Tetragonal Ta4AlSn from first principles

Ta4AlSn was built from Ta4AlGe (I422; itself a constructed crystal) by replacing Ge by Sn.

How was it computed?
We optimised the atoms and lattice with plane-wave r2SCAN in our DFT code, keeping the symmetry. We then ran RPA@r2SCAN (VASP) on the result. For comparison we relaxed it with the hybrid HSE06 (our DFT code) and PBEsol (VASP).

Computing times, on virtual CPUs of a shared AMD EPYC server
Method | k-points | One run
r2SCAN (our DFT code) | 9×9×9 | 58 s on 1 CPU
r2SCAN (VASP) | 9×9×9 | not given
PBEsol (VASP) | 9×9×9 | not given
r2SCAN+SOC (our DFT code) | 9×9×9 | 2 min on 1 CPU
HSE06 (our DFT code) | 7×7×7 | 94 s on 4 CPUs
RPA@r2SCAN (VASP) | n/a | not given
One run is the wall time to compute the 6-atom cell from scratch, at fixed geometry with those k-points, plus any analysis of its bands, orbitals and charges, which differs between methods. The RPA's time for a cell covers about twenty starts of its program, on the primitive cell and several k-meshes, which count as one run.

The RPA's numerical error is about 5 meV per atom in a crystal with a clear gap and 15 in one without, or at times three times that, so it doesn't resolve smaller differences. HSE06 tends to make a metal's bands too wide and its moments too large, so a GGA is often nearer to measurement. The density of states is a broadened average over interpolated bands, and can be 20% or more from the value at the Fermi level itself.

What does the calculation predict?
Property | Method and value
Formation energy (eV/atom) | r2SCAN gives 0.031, HSE06 gives −0.022, PBEsol gives 0.055, RPA@r2SCAN gives 0.012
Volume per atom (Å³) | r2SCAN gives 18.22, HSE06 gives 18.16, PBEsol gives 17.95
Density of states at E_F (states/eV per atom) | r2SCAN gives 0.65, HSE06 gives 0.49, PBEsol gives 0.72

It has no band gap in r2SCAN, and the states at the Fermi level are mainly Ta d. It has none in HSE06 either.

What is known of its stability?
At 0 K, the machine-learned potential PET-OMAD-S finds it unstable, with imaginary vibration in a supercell of 48 atoms (down to 27i cm⁻¹). In r2SCAN it is unstable against its elements.

Where are the atoms?
{"space_group": "I422 (No. 97)", "abc_angstrom": [6.424, 6.424, 5.298], "angles": [90, 90, 90], "sites": [["Al", "2a", 0, 0, 0], ["Sn", "2b", 0, 0, 0.5], ["Ta", "8j", 0.3467, 0.1533, 0.25]]}